Relaxed crystal structures

YbNb15 (Pm-3m), no spin, relaxed in r2SCAN:
{"group": "Pm-3m", "cell": {"a": 6.66}, "sites": [["Yb", "1a", 0, 0, 0], ["Nb", "8g", 0.2567, 0.2567, 0.2567], ["Nb", "3d", 0.5, 0, 0], ["Nb", "3c", 0, 0.5, 0.5], ["Nb", "1b", 0.5, 0.5, 0.5]]}

Yb (Fm-3m), no spin, relaxed in r2SCAN:
{"group": "Fm-3m", "cell": {"a": 5.199}, "sites": [["Yb", "4a", 0, 0, 0]]}

NbMo15 (Pm-3m), no spin, relaxed in r2SCAN:
{"group": "Pm-3m", "cell": {"a": 6.317}, "sites": [["Nb", "1a", 0, 0, 0], ["Mo", "8g", 0.2512, 0.2512, 0.2512], ["Mo", "3d", 0.5, 0, 0], ["Mo", "3c", 0, 0.5, 0.5], ["Mo", "1b", 0.5, 0.5, 0.5]]}

TaNb8 (I4/mmm), relaxed in PBEsol:
{"group": "I4/mmm", "cell": {"a": 9.826, "c": 3.273}, "sites": [["Ta", "2a", 0, 0, 0], ["Nb", "8h", 0.3329, 0.3329, 0], ["Nb", "8i", 0.3327, 0, 0]]}
